Relaxed structures from a DFT study of Si(nPr)Cl3 adsorbed on bare monoclinic WO3(001)

They can include metastable forms and reference structures, such as a clean host or a free molecule. Learned potentials proposed many of the starting structures, and made any amorphous part.

A slab (C3Cl3H7O96SiW32), relaxed in r2SCAN+rVV10 with the first 64 atoms held:
142
Lattice="10.4162 0 0 -0.0416 10.4161 0 0 0 37" pbc="T T F"
O 4.424 1.112 5
O 9.318 1.441 5.007
O 9.612 6.32 5
O 4.089 6.649 5.007
W 4.149 1.048 6.661
W 9.277 1.123 6.662
O 8.126 4.812 6.746
O 2.88 4.854 6.699
W 4.048 6.331 6.662
W 9.336 6.256 6.661
O 2.897 10.02 6.746
O 8.067 10.062 6.699
O 2.665 2.281 6.782
O 5.561 5.127 6.781
O 7.852 7.489 6.782
O 0.332 10.335 6.781
O 7.856 2.3 7.171
O 0.109 2.528 7.24
O 5.28 2.561 7.194
O 0.368 5.108 7.168
O 2.628 7.508 7.171
O 5.297 7.737 7.24
O 0.051 7.769 7.194
O 5.555 10.316 7.168
W 1.564 3.659 7.407
W 6.673 3.763 7.408
W 6.751 8.867 7.407
W 1.444 8.971 7.408
O 9.296 0.739 8.964
O 3.805 1.02 8.976
O 4.067 5.947 8.964
O 8.992 6.228 8.976
O 1.916 3.687 9.095
O 6.723 4.072 9.104
O 7.103 8.895 9.095
O 1.494 9.28 9.104
W 4.215 0.994 10.665
W 9.344 1.102 10.664
O 0.459 2.131 10.727
O 5.624 2.179 10.667
O 8.207 2.538 10.728
O 0.05 4.708 10.725
W 9.402 6.202 10.665
W 4.115 6.31 10.664
O 5.646 7.339 10.727
O 0.395 7.387 10.667
O 2.978 7.746 10.728
O 5.237 9.916 10.725
O 3.039 2.491 11.233
O 5.211 4.751 11.222
O 2.626 5.152 11.223
O 8.226 7.699 11.233
O -0.018 9.959 11.222
O 7.813 10.36 11.223
W 1.601 3.622 11.293
W 6.707 3.693 11.293
O 7.883 5.107 11.284
W 6.788 8.83 11.293
W 1.478 8.902 11.293
O 2.654 10.315 11.284
O 4.554 1.029 12.857
O 9.432 1.367 12.868
O 9.741 6.237 12.857
O 4.203 6.575 12.868
O 6.745 3.254 12.977
O 1.194 3.597 12.986
O 1.511 8.457 12.975
O 6.386 8.8 12.988
W 9.469 0.916 14.548
W 4.14 0.998 14.547
O 8.245 9.93 14.545
O 2.714 2.14 14.581
O 3.06 4.722 14.55
O 8.323 4.68 14.639
O 5.74 5.08 14.621
W 4.237 6.126 14.551
W 9.341 6.207 14.555
O 7.91 7.342 14.609
O 3.089 9.88 14.606
O 0.514 10.288 14.611
O 7.972 2.082 15.119
O 5.295 2.489 15.113
O 0.482 5.13 15.125
O 2.743 7.292 15.12
O 0.069 7.702 15.121
O 5.661 10.332 15.129
O 0.132 2.441 15.181
W 6.825 3.508 15.176
W 1.533 3.627 15.173
O 5.322 7.648 15.182
W 1.6 8.721 15.181
W 6.72 8.836 15.17
O 9.475 0.514 16.722
O 3.774 0.963 16.71
O 4.22 5.742 16.741
O 9.043 6.176 16.797
O 1.963 3.601 16.858
O 6.865 3.866 16.878
O 7.16 8.807 16.855
O 1.652 9.093 16.879
W 9.534 0.838 18.416
W 4.16 0.967 18.392
W 4.294 6.043 18.44
W 9.365 6.182 18.495
O 5.33 9.924 18.529
O 0.492 2.054 18.611
O 5.647 2.065 18.572
O 8.338 2.312 18.645
O 0.421 7.312 18.632
O 5.672 7.258 18.612
O 0.152 4.71 18.658
O 3.099 7.532 18.676
O 3.103 2.359 19.036
O 5.372 4.668 19.05
W 6.906 3.448 19.142
O 2.803 5.032 19.099
O 8.025 4.957 19.107
O 8.246 7.563 19.091
W 6.771 8.823 19.111
O 0.16 9.906 19.076
O 2.842 10.193 19.136
O 8 10.241 19.075
W 1.603 3.587 19.156
W 1.691 8.68 19.184
O 6.861 3.124 20.802
O 1.337 3.482 20.82
O 1.672 8.399 20.847
O 6.388 8.82 20.759
H 6.865 6.39 21.046
H 4.427 6.932 21.037
Cl 9.983 5.955 21.462
H 4.302 5.287 21.724
C 4.378 6.349 21.969
H 6.915 5.029 22.14
C 6.881 6.123 22.107
H 3.458 6.651 22.471
Si 8.513 6.688 22.741
C 5.62 6.643 22.805
Cl 8.768 8.701 22.826
H 5.693 7.719 22.974
H 5.525 6.168 23.785
Cl 8.924 5.91 24.575

A slab (C3Cl3H7O96SiW32), relaxed in r2SCAN+rVV10 with the first 64 atoms held:
142
Lattice="10.4162 0 0 -0.0416 10.4161 0 0 0 37" pbc="T T F"
O 4.424 1.112 5
O 9.318 1.441 5.007
O 9.612 6.32 5
O 4.089 6.649 5.007
W 4.149 1.048 6.661
W 9.277 1.123 6.662
O 8.126 4.812 6.746
O 2.88 4.854 6.699
W 4.048 6.331 6.662
W 9.336 6.256 6.661
O 2.897 10.02 6.746
O 8.067 10.062 6.699
O 2.665 2.281 6.782
O 5.561 5.127 6.781
O 7.852 7.489 6.782
O 0.332 10.335 6.781
O 7.856 2.3 7.171
O 0.109 2.528 7.24
O 5.28 2.561 7.194
O 0.368 5.108 7.168
O 2.628 7.508 7.171
O 5.297 7.737 7.24
O 0.051 7.769 7.194
O 5.555 10.316 7.168
W 1.564 3.659 7.407
W 6.673 3.763 7.408
W 6.751 8.867 7.407
W 1.444 8.971 7.408
O 9.296 0.739 8.964
O 3.805 1.02 8.976
O 4.067 5.947 8.964
O 8.992 6.228 8.976
O 1.916 3.687 9.095
O 6.723 4.072 9.104
O 7.103 8.895 9.095
O 1.494 9.28 9.104
W 4.215 0.994 10.665
W 9.344 1.102 10.664
O 0.459 2.131 10.727
O 5.624 2.179 10.667
O 8.207 2.538 10.728
O 0.05 4.708 10.725
W 9.402 6.202 10.665
W 4.115 6.31 10.664
O 5.646 7.339 10.727
O 0.395 7.387 10.667
O 2.978 7.746 10.728
O 5.237 9.916 10.725
O 3.039 2.491 11.233
O 5.211 4.751 11.222
O 2.626 5.152 11.223
O 8.226 7.699 11.233
O -0.018 9.959 11.222
O 7.813 10.36 11.223
W 1.601 3.622 11.293
W 6.707 3.693 11.293
O 7.883 5.107 11.284
W 6.788 8.83 11.293
W 1.478 8.902 11.293
O 2.654 10.315 11.284
O 4.554 1.029 12.857
O 9.432 1.367 12.868
O 9.741 6.237 12.857
O 4.203 6.575 12.868
O 6.747 3.257 12.977
O 1.196 3.595 12.986
O 1.513 8.462 12.977
O 6.389 8.8 12.988
W 4.148 1.002 14.549
O 3.061 4.72 14.546
W 4.236 6.125 14.549
W 9.466 0.92 14.55
O 2.716 2.138 14.592
O 8.326 4.682 14.643
O 5.743 5.085 14.622
W 9.345 6.21 14.556
O 7.91 7.342 14.612
O 3.093 9.884 14.616
O 8.249 9.93 14.557
O 0.514 10.294 14.619
O 7.971 2.084 15.115
O 5.297 2.496 15.107
O 0.487 5.133 15.121
O 2.741 7.294 15.121
O 0.07 7.707 15.119
O 5.667 10.335 15.123
O 0.131 2.446 15.181
W 6.828 3.514 15.182
W 1.534 3.627 15.174
O 5.316 7.65 15.178
W 1.602 8.726 15.18
W 6.719 8.833 15.173
O 9.464 0.541 16.738
O 3.817 0.973 16.721
O 4.219 5.732 16.728
O 9.055 6.177 16.792
O 1.959 3.605 16.861
O 6.868 3.859 16.885
O 7.139 8.795 16.861
O 1.651 9.102 16.879
W 9.514 0.839 18.437
W 4.181 0.98 18.408
W 4.272 6.033 18.426
W 9.379 6.193 18.489
O 0.49 2.054 18.626
O 5.663 2.064 18.62
O 0.43 7.321 18.616
O 3.105 7.543 18.646
O 5.319 9.915 18.578
O 8.338 2.317 18.713
O 0.152 4.713 18.667
O 5.659 7.245 18.651
O 3.109 2.37 19.037
O 5.36 4.671 19.046
O 7.985 10.223 19.046
O 2.794 5.043 19.1
O 8.027 4.976 19.105
O 8.257 7.567 19.083
W 6.755 8.793 19.131
O 0.157 9.909 19.088
O 2.835 10.212 19.132
W 6.91 3.482 19.182
W 1.594 3.574 19.161
W 1.702 8.697 19.164
O 6.853 3.208 20.847
O 1.334 3.473 20.826
O 1.702 8.39 20.825
O 6.446 8.811 20.794
H 9.059 8.989 21.178
H 8.453 1.03 21.354
Cl 9.986 5.936 21.453
C 9.332 8.965 22.237
H 9.948 1.234 22.293
H -0.002 9.131 22.271
C 8.88 1.011 22.362
Si 9.092 7.235 22.814
H 8.402 1.816 22.919
Cl 7.158 6.638 22.991
H 7.525 9.854 23.027
C 8.597 10.065 23.006
H 8.94 10.08 24.044
Cl 10.029 6.906 24.59

A slab (C3Cl3H7O96SiW32), relaxed in r2SCAN+rVV10 with the first 64 atoms held:
142
Lattice="10.4162 0 0 -0.0416 10.4161 0 0 0 37" pbc="T T F"
O 4.424 1.112 5
O 9.318 1.441 5.007
O 9.612 6.32 5
O 4.089 6.649 5.007
W 4.149 1.048 6.661
W 9.277 1.123 6.662
O 8.126 4.812 6.746
O 2.88 4.854 6.699
W 4.048 6.331 6.662
W 9.336 6.256 6.661
O 2.897 10.02 6.746
O 8.067 10.062 6.699
O 2.665 2.281 6.782
O 5.561 5.127 6.781
O 7.852 7.489 6.782
O 0.332 10.335 6.781
O 7.856 2.3 7.171
O 0.109 2.528 7.24
O 5.28 2.561 7.194
O 0.368 5.108 7.168
O 2.628 7.508 7.171
O 5.297 7.737 7.24
O 0.051 7.769 7.194
O 5.555 10.316 7.168
W 1.564 3.659 7.407
W 6.673 3.763 7.408
W 6.751 8.867 7.407
W 1.444 8.971 7.408
O 9.296 0.739 8.964
O 3.805 1.02 8.976
O 4.067 5.947 8.964
O 8.992 6.228 8.976
O 1.916 3.687 9.095
O 6.723 4.072 9.104
O 7.103 8.895 9.095
O 1.494 9.28 9.104
W 4.215 0.994 10.665
W 9.344 1.102 10.664
O 0.459 2.131 10.727
O 5.624 2.179 10.667
O 8.207 2.538 10.728
O 0.05 4.708 10.725
W 9.402 6.202 10.665
W 4.115 6.31 10.664
O 5.646 7.339 10.727
O 0.395 7.387 10.667
O 2.978 7.746 10.728
O 5.237 9.916 10.725
O 3.039 2.491 11.233
O 5.211 4.751 11.222
O 2.626 5.152 11.223
O 8.226 7.699 11.233
O -0.018 9.959 11.222
O 7.813 10.36 11.223
W 1.601 3.622 11.293
W 6.707 3.693 11.293
O 7.883 5.107 11.284
W 6.788 8.83 11.293
W 1.478 8.902 11.293
O 2.654 10.315 11.284
O 4.554 1.029 12.857
O 9.432 1.367 12.868
O 9.741 6.237 12.857
O 4.203 6.575 12.868
O 6.74 3.248 12.975
O 1.2 3.592 12.988
O 1.516 8.463 12.978
O 6.381 8.805 12.986
O 3.058 4.723 14.545
W 4.239 6.125 14.549
W 9.327 6.206 14.547
W 9.465 0.919 14.551
W 4.154 0.999 14.555
O 2.723 2.134 14.61
O 8.318 4.673 14.607
O 5.743 5.081 14.611
O 7.901 7.349 14.581
O 3.094 9.889 14.639
O 8.248 9.931 14.55
O 0.511 10.29 14.622
O 7.971 2.085 15.119
O 5.297 2.495 15.121
O 0.474 5.125 15.128
O 2.742 7.292 15.118
O 0.065 7.698 15.113
O 5.67 10.339 15.124
O 0.134 2.441 15.182
W 6.828 3.514 15.182
W 1.533 3.629 15.17
O 5.319 7.65 15.181
W 1.595 8.717 15.177
W 6.721 8.835 15.173
O 9.446 0.537 16.741
O 4.244 5.726 16.722
O 8.962 6.172 16.71
O 3.858 0.968 16.797
O 1.972 3.601 16.855
O 6.88 3.887 16.879
O 7.15 8.811 16.858
O 1.635 9.076 16.878
W 9.521 0.839 18.44
W 4.304 6.05 18.417
W 9.349 6.175 18.392
W 4.18 0.974 18.495
O 0.142 4.717 18.529
O 0.483 2.052 18.611
O 5.648 2.107 18.634
O 0.416 7.276 18.573
O 5.678 7.265 18.611
O 3.107 7.524 18.646
O 8.326 2.327 18.679
O 5.339 9.92 18.658
O 8.29 7.569 19.036
O 0.141 9.879 19.049
O 3.058 2.357 19.092
W 1.586 3.616 19.111
O 5.387 4.702 19.076
O 2.81 5.037 19.075
O 8.068 4.989 19.137
W 1.675 8.661 19.143
O 2.794 10.169 19.108
O 7.988 10.244 19.1
W 6.918 3.477 19.185
W 6.793 8.795 19.157
O 6.898 3.196 20.848
O 1.2 3.612 20.758
O 1.629 8.337 20.803
O 6.525 8.691 20.821
H 1.674 1.179 21.049
H 9.65 1.722 21.043
Cl 4.791 0.751 21.463
H 9.533 0.077 21.732
C 9.604 1.14 21.975
C 1.692 0.918 22.111
H 1.683 10.239 22.148
H 8.685 1.44 22.48
Si 3.323 1.484 22.743
C 0.431 1.44 22.808
Cl 3.576 3.498 22.83
H 0.503 2.517 22.972
H 0.339 0.971 23.792
Cl 3.735 0.707 24.577

A slab (C3Cl3H7O96SiW32), relaxed in r2SCAN+rVV10 with the first 64 atoms held:
142
Lattice="10.4162 0 0 -0.0416 10.4161 0 0 0 37" pbc="T T F"
O 4.424 1.112 5
O 9.318 1.441 5.007
O 9.612 6.32 5
O 4.089 6.649 5.007
W 4.149 1.048 6.661
W 9.277 1.123 6.662
O 8.126 4.812 6.746
O 2.88 4.854 6.699
W 4.048 6.331 6.662
W 9.336 6.256 6.661
O 2.897 10.02 6.746
O 8.067 10.062 6.699
O 2.665 2.281 6.782
O 5.561 5.127 6.781
O 7.852 7.489 6.782
O 0.332 10.335 6.781
O 7.856 2.3 7.171
O 0.109 2.528 7.24
O 5.28 2.561 7.194
O 0.368 5.108 7.168
O 2.628 7.508 7.171
O 5.297 7.737 7.24
O 0.051 7.769 7.194
O 5.555 10.316 7.168
W 1.564 3.659 7.407
W 6.673 3.763 7.408
W 6.751 8.867 7.407
W 1.444 8.971 7.408
O 9.296 0.739 8.964
O 3.805 1.02 8.976
O 4.067 5.947 8.964
O 8.992 6.228 8.976
O 1.916 3.687 9.095
O 6.723 4.072 9.104
O 7.103 8.895 9.095
O 1.494 9.28 9.104
W 4.215 0.994 10.665
W 9.344 1.102 10.664
O 0.459 2.131 10.727
O 5.624 2.179 10.667
O 8.207 2.538 10.728
O 0.05 4.708 10.725
W 9.402 6.202 10.665
W 4.115 6.31 10.664
O 5.646 7.339 10.727
O 0.395 7.387 10.667
O 2.978 7.746 10.728
O 5.237 9.916 10.725
O 3.039 2.491 11.233
O 5.211 4.751 11.222
O 2.626 5.152 11.223
O 8.226 7.699 11.233
O -0.018 9.959 11.222
O 7.813 10.36 11.223
W 1.601 3.622 11.293
W 6.707 3.693 11.293
O 7.883 5.107 11.284
W 6.788 8.83 11.293
W 1.478 8.902 11.293
O 2.654 10.315 11.284
O 4.554 1.029 12.857
O 9.432 1.367 12.868
O 9.741 6.237 12.857
O 4.203 6.575 12.868
O 6.747 3.256 12.977
O 1.196 3.595 12.986
O 1.513 8.461 12.977
O 6.388 8.8 12.988
W 9.467 0.919 14.55
W 4.147 1.002 14.549
O 3.061 4.72 14.546
W 4.237 6.125 14.549
O 2.716 2.138 14.591
O 8.326 4.682 14.643
O 5.744 5.084 14.62
W 9.344 6.21 14.556
O 7.91 7.342 14.611
O 3.093 9.884 14.616
O 8.249 9.93 14.557
O 0.514 10.293 14.617
O 7.971 2.084 15.116
O 5.297 2.496 15.107
O 0.487 5.133 15.121
O 2.742 7.293 15.121
O 0.07 7.707 15.118
O 5.667 10.335 15.124
O 0.131 2.445 15.181
W 6.829 3.513 15.182
W 1.534 3.627 15.174
O 5.316 7.65 15.177
W 1.603 8.725 15.18
W 6.718 8.833 15.172
O 9.467 0.54 16.738
O 3.815 0.975 16.72
O 4.222 5.73 16.727
O 9.053 6.178 16.791
O 1.959 3.604 16.86
O 6.868 3.86 16.884
O 7.139 8.794 16.86
O 1.652 9.102 16.879
W 9.516 0.837 18.437
W 4.179 0.984 18.407
W 4.273 6.03 18.426
W 9.377 6.196 18.49
O 0.492 2.052 18.628
O 5.665 2.063 18.617
O 0.432 7.32 18.614
O 3.107 7.541 18.642
O 5.32 9.916 18.577
O 8.34 2.316 18.709
O 0.152 4.713 18.668
O 5.66 7.243 18.653
O 3.11 2.371 19.037
O 5.362 4.669 19.047
O 7.987 10.222 19.044
O 2.796 5.041 19.098
O 8.029 4.974 19.105
O 8.257 7.568 19.082
W 6.75 8.794 19.13
O 0.159 9.907 19.087
O 2.837 10.211 19.131
W 6.913 3.48 19.18
W 1.59 3.575 19.161
W 1.705 8.696 19.162
O 6.856 3.203 20.844
O 1.334 3.474 20.826
O 1.707 8.388 20.823
O 6.446 8.814 20.793
H 9.066 8.99 21.166
H 8.489 1.041 21.335
Cl 9.986 5.938 21.449
C 9.338 8.967 22.226
C 8.914 1.018 22.344
H 9.985 1.227 22.277
H 0.005 9.126 22.259
Si 9.09 7.239 22.806
H 8.445 1.83 22.899
Cl 7.157 6.643 22.978
H 7.539 9.877 23.008
C 8.613 10.076 22.99
H 8.954 10.09 24.029
Cl 10.021 6.911 24.585

A slab (C3Cl3H7O96SiW32), relaxed in r2SCAN+rVV10 with the first 64 atoms held:
142
Lattice="10.4162 0 0 -0.0416 10.4161 0 0 0 37" pbc="T T F"
O 4.424 1.112 5
O 9.318 1.441 5.007
O 9.612 6.32 5
O 4.089 6.649 5.007
W 4.149 1.048 6.661
W 9.277 1.123 6.662
O 8.126 4.812 6.746
O 2.88 4.854 6.699
W 4.048 6.331 6.662
W 9.336 6.256 6.661
O 2.897 10.02 6.746
O 8.067 10.062 6.699
O 2.665 2.281 6.782
O 5.561 5.127 6.781
O 7.852 7.489 6.782
O 0.332 10.335 6.781
O 7.856 2.3 7.171
O 0.109 2.528 7.24
O 5.28 2.561 7.194
O 0.368 5.108 7.168
O 2.628 7.508 7.171
O 5.297 7.737 7.24
O 0.051 7.769 7.194
O 5.555 10.316 7.168
W 1.564 3.659 7.407
W 6.673 3.763 7.408
W 6.751 8.867 7.407
W 1.444 8.971 7.408
O 9.296 0.739 8.964
O 3.805 1.02 8.976
O 4.067 5.947 8.964
O 8.992 6.228 8.976
O 1.916 3.687 9.095
O 6.723 4.072 9.104
O 7.103 8.895 9.095
O 1.494 9.28 9.104
W 4.215 0.994 10.665
W 9.344 1.102 10.664
O 0.459 2.131 10.727
O 5.624 2.179 10.667
O 8.207 2.538 10.728
O 0.05 4.708 10.725
W 9.402 6.202 10.665
W 4.115 6.31 10.664
O 5.646 7.339 10.727
O 0.395 7.387 10.667
O 2.978 7.746 10.728
O 5.237 9.916 10.725
O 3.039 2.491 11.233
O 5.211 4.751 11.222
O 2.626 5.152 11.223
O 8.226 7.699 11.233
O -0.018 9.959 11.222
O 7.813 10.36 11.223
W 1.601 3.622 11.293
W 6.707 3.693 11.293
O 7.883 5.107 11.284
W 6.788 8.83 11.293
W 1.478 8.902 11.293
O 2.654 10.315 11.284
O 4.554 1.029 12.857
O 9.432 1.367 12.868
O 9.741 6.237 12.857
O 4.203 6.575 12.868
O 6.74 3.261 12.976
O 1.202 3.601 12.995
O 1.501 8.472 12.976
O 6.378 8.812 12.985
W 4.142 0.998 14.549
O 3.076 4.695 14.527
W 4.227 6.131 14.547
W 9.32 6.231 14.549
W 9.447 0.925 14.577
O 2.702 2.119 14.594
O 8.329 4.689 14.645
O 5.745 5.103 14.603
O 7.883 7.343 14.557
O 3.096 9.872 14.605
O 8.249 9.929 14.571
O 0.507 10.312 14.668
O 7.951 2.107 15.098
O 5.278 2.505 15.091
W 1.525 3.644 15.12
O 0.505 5.147 15.112
O 2.709 7.27 15.069
O 0.052 7.724 15.106
O 5.674 10.344 15.134
O 0.129 2.486 15.152
W 6.805 3.53 15.168
O 5.288 7.666 15.157
W 1.598 8.726 15.172
W 6.704 8.832 15.163
O 3.848 0.944 16.719
O 4.194 5.777 16.707
O 9.036 6.231 16.725
O 9.411 0.691 16.769
O 1.979 3.603 16.844
O 7.14 8.718 16.839
O 6.801 3.905 16.864
O 1.72 9.041 16.874
W 4.248 0.859 18.399
W 4.205 6.018 18.42
W 9.416 6.126 18.41
W 9.395 0.801 18.545
O 0.537 2.068 18.49
O 0.101 4.668 18.491
O 5.295 9.834 18.526
O 8.286 2.423 18.56
O 5.677 7.206 18.643
O 5.636 2.047 18.671
O 0.46 7.255 18.653
O 3.146 7.589 18.778
W 1.642 3.435 18.865
O 2.691 5.079 18.923
O 0.138 9.839 18.855
O 7.853 10.219 18.888
O 3.134 2.409 19.002
W 6.904 3.499 19.135
O 5.293 4.683 19.052
O 7.986 5.059 19.063
O 8.337 7.583 19.131
W 6.803 8.633 19.13
O 2.791 10.271 19.148
W 1.668 8.71 19.173
O 1.315 3.551 20.663
O 6.927 3.238 20.803
O 1.549 8.503 20.843
O 6.471 8.747 20.784
Cl 9.568 1.237 20.918
H 9.744 5.513 20.915
H 8.031 7.145 21.802
C 9.757 5.838 21.97
H 0.041 6.675 22.029
Si 1.468 4.014 22.236
Cl 2.909 5.47 22.243
H 7.639 5.471 22.229
C 8.359 6.279 22.376
H 9.553 3.823 22.758
C 10.263 4.657 22.811
Cl 2.144 2.405 23.264
H 8.343 6.558 23.431
H 10.338 4.948 23.863

A slab (C3Cl3H7O96SiW32), relaxed in r2SCAN+rVV10 with the first 64 atoms held:
142
Lattice="10.4162 0 0 -0.0416 10.4161 0 0 0 37" pbc="T T F"
O 4.424 1.112 5
O 9.318 1.441 5.007
O 9.612 6.32 5
O 4.089 6.649 5.007
W 4.149 1.048 6.661
W 9.277 1.123 6.662
O 8.126 4.812 6.746
O 2.88 4.854 6.699
W 4.048 6.331 6.662
W 9.336 6.256 6.661
O 2.897 10.02 6.746
O 8.067 10.062 6.699
O 2.665 2.281 6.782
O 5.561 5.127 6.781
O 7.852 7.489 6.782
O 0.332 10.335 6.781
O 7.856 2.3 7.171
O 0.109 2.528 7.24
O 5.28 2.561 7.194
O 0.368 5.108 7.168
O 2.628 7.508 7.171
O 5.297 7.737 7.24
O 0.051 7.769 7.194
O 5.555 10.316 7.168
W 1.564 3.659 7.407
W 6.673 3.763 7.408
W 6.751 8.867 7.407
W 1.444 8.971 7.408
O 9.296 0.739 8.964
O 3.805 1.02 8.976
O 4.067 5.947 8.964
O 8.992 6.228 8.976
O 1.916 3.687 9.095
O 6.723 4.072 9.104
O 7.103 8.895 9.095
O 1.494 9.28 9.104
W 4.215 0.994 10.665
W 9.344 1.102 10.664
O 0.459 2.131 10.727
O 5.624 2.179 10.667
O 8.207 2.538 10.728
O 0.05 4.708 10.725
W 9.402 6.202 10.665
W 4.115 6.31 10.664
O 5.646 7.339 10.727
O 0.395 7.387 10.667
O 2.978 7.746 10.728
O 5.237 9.916 10.725
O 3.039 2.491 11.233
O 5.211 4.751 11.222
O 2.626 5.152 11.223
O 8.226 7.699 11.233
O -0.018 9.959 11.222
O 7.813 10.36 11.223
W 1.601 3.622 11.293
W 6.707 3.693 11.293
O 7.883 5.107 11.284
W 6.788 8.83 11.293
W 1.478 8.902 11.293
O 2.654 10.315 11.284
O 4.554 1.029 12.857
O 9.432 1.367 12.868
O 9.741 6.237 12.857
O 4.203 6.575 12.868
O 6.727 3.243 12.973
O 1.201 3.601 12.986
O 1.508 8.462 12.985
O 6.39 8.799 12.984
W 9.467 0.919 14.546
W 4.145 0.994 14.549
O 8.272 9.905 14.529
O 2.713 2.133 14.584
O 8.33 4.642 14.564
O 3.071 4.731 14.589
O 5.756 5.091 14.626
W 4.258 6.132 14.576
W 9.318 6.172 14.55
O 7.903 7.324 14.621
O 3.097 9.881 14.608
O 0.532 10.304 14.588
O 7.945 2.051 15.087
O 0.109 2.456 15.142
O 5.279 2.511 15.135
O 0.487 5.136 15.123
O 2.718 7.316 15.101
O 0.059 7.715 15.116
W 1.574 8.715 15.118
O 5.689 10.36 15.084
W 6.824 3.494 15.163
W 1.533 3.623 15.16
O 5.317 7.682 15.158
W 6.729 8.853 15.162
O 9.472 0.544 16.697
O 3.861 0.923 16.725
O 9.011 6.095 16.728
O 1.928 3.511 16.843
O 6.963 3.875 16.849
O 4.249 5.873 16.761
O 7.134 8.875 16.849
O 1.622 9.135 16.861
W 9.528 0.797 18.408
W 4.26 1.024 18.406
W 9.41 6.198 18.412
O 0.486 7.252 18.39
O 5.754 2.042 18.475
W 4.367 6.005 18.531
O 3.121 7.627 18.481
O 0.113 4.653 18.63
O 5.758 7.268 18.557
O 0.524 1.975 18.693
O 8.416 2.354 18.653
W 1.767 8.725 18.841
O 5.29 9.915 18.777
O 5.418 4.568 18.878
O 2.76 4.994 18.864
O 8.341 7.617 18.951
O 0.104 9.808 18.964
O 3.169 2.35 19.056
W 7.014 3.484 19.131
W 1.59 3.576 19.119
O 2.766 10.219 19.072
O 7.973 10.282 19.064
O 8.045 5.019 19.157
W 6.789 8.774 19.151
O 1.566 8.277 20.627
O 6.861 3.138 20.779
O 1.407 3.585 20.799
O 6.607 8.649 20.822
Cl 4.218 6.427 20.916
Cl 9.92 6.239 21.349
Si 0.681 7.85 21.932
Cl 9.844 9.402 22.337
H 3.376 8.685 22.709
H 2.248 6.439 23.045
C 1.767 7.382 23.33
C 2.832 8.45 23.628
H 2.346 9.373 23.957
H 1.153 7.177 24.213
H 4.343 7.078 24.34
C 3.821 7.973 24.684
H 4.569 8.738 24.893
H 3.312 7.73 25.619

A slab (C3Cl3H7O96SiW32), relaxed in r2SCAN+rVV10 with the first 64 atoms held:
142
Lattice="10.4162 0 0 -0.0416 10.4161 0 0 0 37" pbc="T T F"
O 4.424 1.112 5
O 9.318 1.441 5.007
O 9.612 6.32 5
O 4.089 6.649 5.007
W 4.149 1.048 6.661
W 9.277 1.123 6.662
O 8.126 4.812 6.746
O 2.88 4.854 6.699
W 4.048 6.331 6.662
W 9.336 6.256 6.661
O 2.897 10.02 6.746
O 8.067 10.062 6.699
O 2.665 2.281 6.782
O 5.561 5.127 6.781
O 7.852 7.489 6.782
O 0.332 10.335 6.781
O 7.856 2.3 7.171
O 0.109 2.528 7.24
O 5.28 2.561 7.194
O 0.368 5.108 7.168
O 2.628 7.508 7.171
O 5.297 7.737 7.24
O 0.051 7.769 7.194
O 5.555 10.316 7.168
W 1.564 3.659 7.407
W 6.673 3.763 7.408
W 6.751 8.867 7.407
W 1.444 8.971 7.408
O 9.296 0.739 8.964
O 3.805 1.02 8.976
O 4.067 5.947 8.964
O 8.992 6.228 8.976
O 1.916 3.687 9.095
O 6.723 4.072 9.104
O 7.103 8.895 9.095
O 1.494 9.28 9.104
W 4.215 0.994 10.665
W 9.344 1.102 10.664
O 0.459 2.131 10.727
O 5.624 2.179 10.667
O 8.207 2.538 10.728
O 0.05 4.708 10.725
W 9.402 6.202 10.665
W 4.115 6.31 10.664
O 5.646 7.339 10.727
O 0.395 7.387 10.667
O 2.978 7.746 10.728
O 5.237 9.916 10.725
O 3.039 2.491 11.233
O 5.211 4.751 11.222
O 2.626 5.152 11.223
O 8.226 7.699 11.233
O -0.018 9.959 11.222
O 7.813 10.36 11.223
W 1.601 3.622 11.293
W 6.707 3.693 11.293
O 7.883 5.107 11.284
W 6.788 8.83 11.293
W 1.478 8.902 11.293
O 2.654 10.315 11.284
O 4.554 1.029 12.857
O 9.432 1.367 12.868
O 9.741 6.237 12.857
O 4.203 6.575 12.868
O 6.745 3.252 12.973
O 1.206 3.585 12.997
O 1.514 8.462 12.974
O 6.372 8.793 12.982
W 9.442 0.895 14.545
O 3.078 4.699 14.537
W 4.236 6.12 14.547
W 9.329 6.213 14.549
O 8.258 9.898 14.498
W 4.168 0.993 14.579
O 2.723 2.122 14.622
O 8.342 4.66 14.61
O 5.754 5.093 14.609
O 7.879 7.315 14.56
O 3.104 9.879 14.64
O 0.514 10.299 14.63
O 7.967 2.075 15.099
O 5.305 2.506 15.1
W 1.525 3.615 15.12
O 0.506 5.123 15.094
O 2.728 7.274 15.083
O 0.052 7.706 15.079
O 5.703 10.332 15.113
O 0.136 2.45 15.173
W 6.835 3.522 15.165
O 5.308 7.652 15.195
W 1.599 8.716 15.155
W 6.723 8.813 15.161
O 9.382 0.544 16.698
O 4.206 5.752 16.713
O 9.037 6.177 16.715
O 3.954 0.944 16.791
O 7.234 8.771 16.82
O 1.959 3.612 16.852
O 6.887 3.907 16.858
O 1.628 9.023 16.858
W 9.502 0.858 18.394
O 0.12 4.613 18.441
W 4.327 6.097 18.403
W 9.441 6.082 18.399
W 4.358 0.814 18.522
O 0.53 1.994 18.489
O 5.737 2.088 18.502
O 5.769 7.197 18.532
O 5.403 9.775 18.471
O 0.48 7.223 18.575
O 8.372 2.356 18.677
O 3.156 7.521 18.734
O 3.097 2.393 18.916
W 1.734 3.522 18.867
O 2.76 10.163 18.943
O 2.745 5.031 19.004
O 0.095 9.845 18.968
W 6.885 3.485 19.135
O 5.318 4.673 19.077
O 8.017 5.006 19.062
O 8.38 7.556 19.081
W 1.651 8.699 19.128
W 6.927 8.711 19.132
O 7.97 10.255 19.075
O 1.196 3.499 20.654
O 6.878 3.195 20.799
O 1.608 8.492 20.806
O 6.525 8.653 20.769
Cl 4.55 0.917 20.922
H 0.023 1.285 20.89
H 8.74 1.003 21.39
Cl 10.035 5.959 21.379
C 9.789 0.897 21.683
H 9.971 10.25 21.787
Si 0.543 4.196 21.98
H 8.751 3.277 22.343
C 9.716 3.154 22.848
C 10.055 1.66 22.975
Cl 2.103 4.721 23.167
H 0.68 1.52 23.281
H 9.44 1.232 23.77
H 9.602 3.615 23.835
